Relaxed point defects in Mg2In2Se5 (P-3m1)

Each is one defect in a periodic cell, named by the atoms that it adds and removes. Nearby atoms may have rearranged, and its site needn't be the most stable one. Unless it was free, the lattice is the bulk crystal's, which may come from another functional.

One Mg vacancy (In14Mg13Se35), relaxed in r2SCAN+rVV10:
62
Lattice="-8.0423 -6.9648 0 18.0951 3.4824 0 8.0423 6.9648 16.427" pbc="T T T"
Se 6.11 -3.394 0.107
Se 3.847 0.078 0.076
Mg -3.941 -4.463 1.331
Mg 5.912 -1.025 1.315
Mg 1.904 -1.261 1.501
Mg 16.201 2.266 1.484
Mg 0.032 -4.808 1.605
Mg 11.993 2.293 1.609
Se -0.007 -2.498 2.898
Se 4.049 -2.266 2.88
Se 10.071 1.035 2.923
Se 5.891 1.141 2.882
Se 14.109 1.233 2.9
Se 8.858 -2.378 2.982
Se 19.317 4.562 2.98
In 0.008 -2.361 5.391
In 4.026 -2.338 5.37
In 6.053 1.153 5.37
In 10.053 1.23 5.376
In 14.073 1.168 5.395
In 1.876 1.151 5.48
In 16.24 4.626 5.482
Se 6.095 -1.199 6.543
Se 2.017 -1.199 6.646
Se 3.981 2.28 6.552
Se 8.013 2.31 6.668
Se 12.084 2.339 6.654
Se 16.106 2.283 6.656
Se 10.061 -1.063 6.787
Se 6.035 1.149 9.785
Se 2.006 1.173 9.794
Se 10.071 1.165 9.791
Se 14.073 1.155 9.775
Se 8.036 4.668 9.774
Se 12.075 4.654 9.767
Se 16.077 4.666 9.813
In 2.02 -1.161 11.013
In 4.031 2.319 11.025
In 8.05 2.339 10.994
In 12.077 2.34 11.022
In 16.068 2.329 11.025
In 18.098 5.814 11.048
In 14.057 5.808 11.061
Se 4.025 2.296 13.516
Se 8.097 2.345 13.484
Se 12.072 2.314 13.517
Se 16.073 2.346 13.514
Se 18.069 5.826 13.545
Se 10.074 5.858 13.502
Se 14.066 5.79 13.557
Mg 6.096 1.192 14.787
Mg 12.03 4.624 14.822
Mg 8.072 4.669 14.794
Mg 22.127 8.108 14.826
Mg 1.952 1.227 14.902
Mg 16.108 4.653 14.938
Mg 18.108 8.109 14.906
Se 6.094 3.497 16.379
Se 10.1 3.451 16.408
Se 8.05 6.841 16.35
Se 15.963 7.029 16.382
Se 20.222 7.062 16.39
